Relaxed crystal structures

Rb3VF6 (R-3m), relaxed in r2SCAN+U:
{"group": "R-3m", "cell": {"a": 6.096, "c": 18.133}, "sites": [["Rb", "3a", 0, 0, 0], ["Rb", "6c", 0, 0, 0.2221], ["V", "3b", 0, 0, 0.5], ["F", "18h", 0.1516, 0.8484, 0.5612]]}

Cs2VMoF6 (P-3m1), relaxed in r2SCAN+U:
{"group": "P-3m1", "cell": {"a": 6.286, "c": 5.634}, "sites": [["Cs", "2d", "1/3", "2/3", 0.7671], ["V", "1a", 0, 0, 0], ["Mo", "1b", 0, 0, 0.5], ["F", "6i", 0.1475, 0.8525, 0.238]]}

Rb2Ba2V3F12 (R-3m), relaxed in r2SCAN+U:
{"group": "R-3m", "cell": {"a": 5.884, "c": 28.045}, "sites": [["Rb", "6c", 0, 0, 0.2898], ["Ba", "6c", 0, 0, 0.1322], ["V", "3a", 0, 0, 0], ["V", "6c", 0, 0, 0.4209], ["F", "18h", 0.161, 0.839, 0.0455], ["F", "18h", 0.5047, 0.4953, 0.1257]]}
